Relaxed surfaces of Pt3Te4 (R-3m)

Miller indices refer to the conventional cell with roughly a = 4.1 Å, c = 36.9 Å. A slab's termination, or an adsorbate's site, needn't be the most stable one. Unless it was free, the lattice is the bulk crystal's, which may come from another functional.

A (0001) slab (Pt3Te4), relaxed in RPBE with the first 4 atoms held:
7
Lattice="4.0207 0 0 -2.0104 3.4821 0 0 0 23.5712" pbc="T T F"
Te 0 0 5.835
Pt 0 2.321 7.248
Te 2.01 1.161 8.66
Te 0 0 11.254
Pt 0 2.321 12.524
Pt 2.01 1.161 14.026
Te 0 0 15.264

A (0001) slab (Pt3Te4), relaxed in RPBE with the first 4 atoms held:
7
Lattice="4.0207 0 0 -2.0104 3.4821 0 0 0 23.5712" pbc="T T F"
Te 0 0 5.832
Pt 2.01 1.161 7.073
Pt 0 2.321 8.584
Te 0 0 9.817
Te 2.01 1.161 12.886
Pt 0 2.321 14.288
Te 0 0 15.703

A (0001) slab with O added as an adsorbate (OPt9Te12), relaxed in RPBE with the first 12 atoms held:
22
Lattice="0 6.9641 0 -6.0311 3.4821 0 0 0 23.5712" pbc="T T F"
Te 0 0 5.835
Te -2.01 3.482 5.835
Te -4.021 6.964 5.835
Pt -4.021 2.321 7.248
Pt 0 2.321 7.248
Pt -2.01 5.803 7.248
Te -2.01 1.161 8.66
Te -4.021 4.643 8.66
Te 0 4.643 8.66
Te 0 0 11.254
Te -2.01 3.482 11.254
Te -4.021 6.964 11.254
Pt -4.027 2.325 12.516
Pt 0 2.314 12.516
Pt -2.004 5.807 12.516
Pt -2.045 1.181 14.04
Pt -3.985 4.662 14.041
Pt -6.03 8.084 14.041
Te 0 0 15.172
Te -2.009 3.481 15.321
Te -4.019 6.964 15.321
O -0.004 0.003 17.012

A (0001) slab with O added as an adsorbate (OPt9Te12), relaxed in RPBE with the first 12 atoms held:
22
Lattice="0 6.9641 0 -6.0311 3.4821 0 0 0 23.5712" pbc="T T F"
Te 0 0 5.832
Te -2.01 3.482 5.832
Te -4.021 6.964 5.832
Pt -2.01 1.161 7.073
Pt -4.021 4.643 7.073
Pt 0 4.643 7.073
Pt -4.021 2.321 8.584
Pt 0 2.321 8.584
Pt -2.01 5.803 8.584
Te 0 0 9.817
Te -2.01 3.482 9.817
Te -4.021 6.964 9.817
Te -1.996 1.152 12.9
Te -4.039 4.632 12.899
Te 0 4.664 12.899
Pt -3.994 2.306 14.331
Pt 0 2.351 14.329
Pt -2.036 5.788 14.329
Te -0.003 0.002 15.628
Te -2.008 3.482 15.75
Te -4.02 6.962 15.75
O -0.012 0.007 17.47
